Relaxed structures: F-43m SiGe(110) on I41/amd Mg2NF(101)

4 cells of SiGe(110) on 4 of Mg2NF(101), with [001] along [11-1]; the film is strained by +4.8% and −0.8% in the plane and −1.4% along its normal. The learned potential PET-MAD placed the film on the substrate, for up to three pairs of terminations. DFT then relaxed up to 6 Å on each side of the interface, with the rest of the substrate held and the rest of the film rigid, and the same atoms of each slab alone.

The interface (F40Ge48H8Mg80N40Si48), relaxed in r2SCAN+rVV10:
264
Lattice="-2.0781 5.4084 0 -14.5465 -5.4084 0 0 0 56" pbc="T T F"
F -14.551 0.215 6.61
F -10.395 0.215 6.61
F -6.239 0.215 6.61
F -2.083 0.215 6.61
Mg -12.473 -0.011 6.891
Mg -8.317 -0.011 6.891
Mg -4.161 -0.011 6.891
Mg -2.083 5.397 6.891
Mg -14.55 -2.114 7.746
Mg -10.394 -2.114 7.746
Mg -6.238 -2.114 7.746
N -12.473 -1.835 7.666
N -8.316 -1.835 7.666
Mg -4.16 3.295 7.746
N -6.239 3.573 7.666
N -2.082 3.573 7.666
Mg -12.471 -3.795 8.293
Mg -10.393 1.613 8.293
Mg -6.237 1.613 8.293
Mg -2.081 1.613 8.293
N -14.55 -4.143 8.514
N -12.472 1.265 8.514
N -8.316 1.265 8.514
N -4.16 1.265 8.514
Mg -12.47 -0.698 9.441
Mg -8.314 -0.698 9.441
Mg -4.158 -0.698 9.441
Mg -2.08 4.71 9.441
F -14.549 -1.059 9.585
F -10.393 -1.059 9.585
F -6.236 -1.059 9.585
F -4.158 4.349 9.585
F -12.469 -3.314 10.48
F -10.391 2.095 10.48
F -6.235 2.095 10.48
F -2.079 2.095 10.48
Mg -14.548 -3.625 10.603
Mg -10.392 -3.625 10.603
Mg -8.314 1.783 10.603
Mg -4.157 1.783 10.603
N -12.47 -0.177 11.46
N -8.313 -0.177 11.46
N -4.157 -0.177 11.46
N -2.079 5.231 11.46
Mg -14.547 -0.516 11.602
Mg -10.391 -0.516 11.602
Mg -6.235 -0.516 11.602
Mg -2.079 -0.516 11.602
Mg -12.468 -2.145 12.265
Mg -8.312 -2.145 12.265
Mg -6.234 3.263 12.265
Mg -2.078 3.263 12.265
N -14.546 -2.486 12.407
N -10.39 -2.486 12.407
N -8.312 2.923 12.407
N -4.156 2.923 12.407
Mg -14.546 -4.45 13.225
Mg -12.468 0.958 13.225
Mg -8.312 0.958 13.225
Mg -4.156 0.958 13.225
F -14.546 0.618 13.366
F -10.39 0.618 13.366
F -6.234 0.618 13.366
F -2.078 0.618 13.366
F -12.468 -1.687 14.326
F -8.312 -1.687 14.326
F -6.234 3.721 14.326
F -2.078 3.721 14.326
Mg -14.546 -2.028 14.467
Mg -10.39 -2.028 14.467
Mg -6.234 -2.028 14.467
Mg -4.156 3.381 14.467
N -14.546 -3.992 15.285
N -12.468 1.416 15.285
N -8.312 1.416 15.285
N -4.156 1.416 15.285
Mg -12.468 -4.333 15.427
Mg -10.39 1.076 15.427
Mg -6.234 1.076 15.427
Mg -2.078 1.076 15.427
Mg -12.468 -0.548 16.102
Mg -8.312 -0.548 16.102
Mg -4.156 -0.548 16.102
Mg -2.078 4.86 16.102
N -14.546 -0.889 16.244
N -10.39 -0.889 16.244
N -6.234 -0.889 16.244
N -4.156 4.52 16.244
Mg -14.546 -2.853 17.062
Mg -10.39 -2.853 17.062
Mg -8.312 2.555 17.062
Mg -4.156 2.555 17.062
F -12.468 -3.194 17.203
F -10.39 2.215 17.203
F -6.234 2.215 17.203
F -2.078 2.215 17.203
F -12.468 -0.09 18.163
F -8.312 -0.09 18.163
F -4.156 -0.09 18.163
F -2.078 5.318 18.163
Mg -14.546 -0.431 18.304
Mg -10.39 -0.431 18.304
Mg -6.234 -0.431 18.304
Mg -2.078 -0.431 18.304
N -14.546 -2.395 19.122
N -10.39 -2.395 19.122
N -8.312 3.013 19.122
N -4.156 3.013 19.122
Mg -12.468 -2.736 19.264
Mg -8.312 -2.736 19.264
Mg -6.234 2.673 19.264
Mg -2.078 2.673 19.264
Mg -14.553 -4.344 19.919
Mg -8.305 1.048 19.922
Mg -4.152 1.039 19.909
Mg -12.47 1.031 19.956
N -14.591 0.705 20.099
N -10.378 0.711 20.054
N -6.197 0.711 20.107
N -2.079 0.663 20.066
Mg -6.21 -1.271 20.948
Mg -10.392 -1.247 20.907
F -12.487 -1.477 21.015
F -8.277 -1.52 20.996
Mg -14.61 -1.286 20.981
Mg -4.128 4.066 20.986
F -6.224 3.797 21.13
F -2.112 3.577 21.197
F -12.467 1.544 21.923
F -8.279 1.732 21.853
Mg -2.078 1.166 22.014
Mg -12.476 -4.181 22.125
F -14.724 -3.681 22.059
Mg -10.314 1.227 22.071
Mg -6.307 1.286 22.137
F -3.96 1.809 22.149
N -14.624 -0.739 23.03
N -10.324 -0.732 22.962
Mg -8.314 -1.159 23.053
Mg -12.464 -1.065 23.105
N -6.266 -0.651 23.053
N -2.079 -0.646 23.08
Mg -4.165 -1.023 23.224
Mg -2.086 4.498 23.428
N -12.434 -2.97 23.809
N -8.262 -3.046 23.779
Mg -10.362 -2.759 23.809
N -6.292 2.408 23.909
Mg -14.459 -2.683 24.001
Mg -8.345 2.819 23.999
Mg -4.248 2.769 24.111
F -12.487 0.408 24.45
F -14.651 -4.713 24.646
Mg -10.519 0.543 24.6
Mg -14.467 0.633 24.691
Mg -6.132 0.561 24.72
F -4.145 0.606 24.716
N -2.054 2.712 24.832
Mg -2.122 0.55 24.885
F -8.882 0.065 25.745
Si -2.01 3.229 26.522
Ge -7.978 2.94 26.845
Ge -4.208 4.115 26.86
Ge -15.059 -0.322 27.04
Ge -11.51 1.379 27.063
Si -9.169 0.879 27.285
Si -5.7 2.364 27.284
Si -12.839 -0.486 27.71
Ge -1.385 1.966 28.603
Si -13.65 -4.25 28.792
Ge -4.981 0.633 28.817
Ge -12.182 -2.356 28.884
Si -6.308 -1.356 28.931
Si -2.659 -0.059 28.855
Si -9.847 -2.737 28.978
Ge -8.598 -0.697 28.953
Si -12.831 -0.743 30.719
Si -1.882 3.265 30.683
Ge -15.18 -0.087 30.776
Si -9.149 0.652 30.847
Ge -11.47 1.266 30.838
Si -5.515 2.003 30.791
Ge -7.835 2.665 30.807
Ge -4.199 4.006 30.779
Si -13.579 -4.124 32.717
Si -9.943 -2.772 32.717
Ge -12.273 -2.097 32.718
Si -6.306 -1.42 32.717
Ge -8.637 -0.745 32.718
Si -2.67 -0.068 32.717
Ge -5 0.607 32.718
Ge -1.363 1.959 32.718
Si -12.8 -0.744 34.645
Ge -15.13 -0.069 34.646
Si -9.164 0.608 34.645
Ge -11.494 1.283 34.646
Si -5.527 1.96 34.645
Ge -7.857 2.635 34.646
Si -1.89 3.313 34.645
Ge -4.221 3.987 34.646
Si -13.579 -4.124 36.573
Si -9.943 -2.772 36.573
Ge -12.273 -2.097 36.574
Si -6.306 -1.42 36.573
Ge -8.637 -0.745 36.574
Si -2.67 -0.068 36.573
Ge -5 0.607 36.574
Ge -1.363 1.959 36.574
Si -12.8 -0.744 38.501
Ge -15.13 -0.069 38.502
Si -9.164 0.608 38.501
Ge -11.494 1.283 38.502
Si -5.527 1.96 38.501
Ge -7.857 2.635 38.502
Si -1.89 3.313 38.501
Ge -4.221 3.987 38.502
Si -13.579 -4.124 40.429
Si -9.943 -2.772 40.429
Ge -12.273 -2.097 40.43
Si -6.306 -1.42 40.429
Ge -8.637 -0.745 40.43
Si -2.67 -0.068 40.429
Ge -5 0.607 40.43
Ge -1.363 1.959 40.43
Si -12.8 -0.744 42.357
Ge -15.13 -0.069 42.358
Si -9.164 0.608 42.357
Ge -11.494 1.283 42.358
Si -5.527 1.96 42.357
Ge -7.857 2.635 42.358
Si -1.89 3.313 42.357
Ge -4.221 3.987 42.358
Si -13.579 -4.12 44.284
Si -9.942 -2.768 44.284
Ge -12.271 -2.093 44.282
Si -6.306 -1.416 44.284
Ge -8.634 -0.741 44.282
Si -2.669 -0.064 44.284
Ge -4.998 0.611 44.282
Ge -1.361 1.963 44.282
Si -12.801 -0.728 46.205
Ge -15.124 -0.066 46.207
Si -9.165 0.624 46.205
Ge -11.487 1.286 46.207
Si -5.528 1.976 46.205
Ge -7.851 2.638 46.207
Si -1.891 3.329 46.205
Ge -4.214 3.99 46.207
Si -13.591 -4.087 48.082
Si -9.954 -2.735 48.082
Ge -12.257 -2.118 48.067
Si -6.318 -1.383 48.082
Ge -8.621 -0.766 48.067
Si -2.681 -0.031 48.082
Ge -4.984 0.586 48.067
Ge -1.347 1.938 48.067
H -13.312 -4.841 49.342
H -9.676 -3.489 49.342
H -6.039 -2.137 49.342
H -2.402 -0.785 49.342
H -12.539 -1.345 49.367
H -8.902 0.007 49.367
H -5.266 1.359 49.367
H -1.629 2.711 49.367

The strained slab of F-43m SiGe(110) alone (Ge48H8Si48), relaxed in r2SCAN+rVV10:
104
Lattice="-2.0781 5.4084 0 -14.5465 -5.4084 0 0 0 35.84" pbc="T T F"
Ge -15.155 -0.025 6.642
Ge -11.518 1.327 6.642
Ge -7.881 2.68 6.643
Ge -4.245 4.032 6.641
Si -12.924 -0.445 7.38
Si -9.287 0.908 7.38
Si -5.649 2.26 7.38
Si -2.014 3.611 7.38
Si -13.57 -4.23 8.706
Si -9.933 -2.878 8.706
Ge -12.245 -2.241 8.735
Si -6.296 -1.525 8.706
Ge -8.608 -0.888 8.735
Si -2.659 -0.174 8.705
Ge -4.971 0.465 8.734
Ge -1.335 1.816 8.735
Si -12.806 -0.799 10.655
Ge -15.134 -0.125 10.664
Si -9.169 0.553 10.655
Ge -11.498 1.228 10.665
Si -5.533 1.905 10.655
Ge -7.862 2.58 10.664
Si -1.896 3.257 10.655
Ge -4.225 3.932 10.664
Si -13.581 -4.186 12.599
Si -9.944 -2.834 12.599
Ge -12.274 -2.159 12.6
Si -6.307 -1.482 12.599
Ge -8.638 -0.807 12.6
Si -2.671 -0.13 12.599
Ge -5.001 0.545 12.6
Ge -1.364 1.897 12.6
Si -12.801 -0.806 14.527
Ge -15.132 -0.131 14.528
Si -9.165 0.546 14.527
Ge -11.495 1.221 14.528
Si -5.528 1.898 14.527
Ge -7.858 2.573 14.528
Si -1.891 3.25 14.527
Ge -4.222 3.925 14.528
Si -13.581 -4.186 16.455
Si -9.944 -2.834 16.455
Ge -12.274 -2.159 16.456
Si -6.307 -1.482 16.455
Ge -8.638 -0.807 16.456
Si -2.671 -0.13 16.455
Ge -5.001 0.545 16.456
Ge -1.364 1.897 16.456
Si -12.801 -0.806 18.383
Ge -15.132 -0.131 18.384
Si -9.165 0.546 18.383
Ge -11.495 1.221 18.384
Si -5.528 1.898 18.383
Ge -7.858 2.573 18.384
Si -1.891 3.25 18.383
Ge -4.222 3.925 18.384
Si -13.581 -4.186 20.311
Si -9.944 -2.834 20.311
Ge -12.274 -2.159 20.312
Si -6.307 -1.482 20.311
Ge -8.638 -0.807 20.312
Si -2.671 -0.13 20.311
Ge -5.001 0.545 20.312
Ge -1.364 1.897 20.312
Si -12.801 -0.806 22.239
Ge -15.132 -0.131 22.24
Si -9.165 0.546 22.239
Ge -11.495 1.221 22.24
Si -5.528 1.898 22.239
Ge -7.858 2.573 22.24
Si -1.891 3.25 22.239
Ge -4.222 3.925 22.24
Si -13.58 -4.182 24.166
Si -9.944 -2.83 24.166
Ge -12.272 -2.155 24.164
Si -6.307 -1.478 24.166
Ge -8.636 -0.803 24.164
Si -2.67 -0.126 24.166
Ge -4.999 0.549 24.164
Ge -1.362 1.901 24.164
Si -12.802 -0.79 26.087
Ge -15.125 -0.128 26.089
Si -9.166 0.562 26.087
Ge -11.488 1.224 26.089
Si -5.529 1.914 26.087
Ge -7.852 2.576 26.089
Si -1.892 3.266 26.087
Ge -4.215 3.928 26.089
Ge -12.258 -2.181 27.949
Ge -8.622 -0.828 27.949
Ge -4.985 0.524 27.949
Ge -1.348 1.876 27.949
Si -13.592 -4.149 27.964
Si -9.955 -2.797 27.964
Si -6.319 -1.445 27.964
Si -2.682 -0.093 27.964
H -13.313 -4.904 29.224
H -9.677 -3.551 29.224
H -6.04 -2.199 29.224
H -12.54 -1.407 29.249
H -2.403 -0.847 29.224
H -8.903 -0.055 29.249
H -5.267 1.297 29.249
H -1.63 2.649 29.249
